Relaxed surfaces of Ba2CuScO4 (P4/mmm)

Miller indices refer to the conventional cell with roughly a = 4.2 Å, c = 8.1 Å. A slab's termination, or an adsorbate's site, needn't be the most stable one. Unless it was free, the lattice is the bulk crystal's, which may come from another functional.

A (001) slab with Ba2ScO4 beyond the crystal's formula (Ba4CuO8Sc2, net moment 1 μB), relaxed in r2SCAN:
15
Lattice="4.1319 0 0 0 4.1319 0 0 0 28.1431" pbc="T T F"
O 2.066 2.066 7.794
Ba 0 0 7.959
Sc 2.066 2.066 9.768
O 2.066 0 10.015
O 0 2.066 10.015
Ba 0 0 11.735
O 2.066 2.066 12.342
Cu 2.066 2.066 14.072
O 2.066 2.066 15.801
Ba 0 0 16.408
O 2.066 0 18.128
O 0 2.066 18.128
Sc 2.066 2.066 18.375
Ba 0 0 20.184
O 2.066 2.066 20.349

A (001) slab with Ba2Cu2O4 beyond the crystal's formula (Ba6Cu4O12Sc2, net moment 2 μB), relaxed in r2SCAN:
24
Lattice="4.1319 0 0 0 8.2639 0 0 0 28.0139" pbc="T T F"
Ba 0 0 7.778
O 2.066 1.409 8.395
O 2.066 6.855 8.395
Cu 2.066 1.817 10.076
Cu 2.066 6.447 10.076
O 2.066 2.135 11.824
O 2.066 6.128 11.824
Ba 0 4.132 12.082
Ba 0 0 12.196
O 2.066 0 13.97
O 0 2.066 14.007
Sc 2.066 2.066 14.007
O 2.066 4.132 14.044
O 0 6.198 14.007
Sc 2.066 6.198 14.007
Ba 0 4.132 15.818
Ba 0 0 15.932
O 2.066 1.996 16.19
O 2.066 6.267 16.19
Cu 2.066 2.315 17.938
Cu 2.066 5.949 17.938
O 2.066 2.723 19.619
O 2.066 5.541 19.619
Ba 0 4.132 20.236
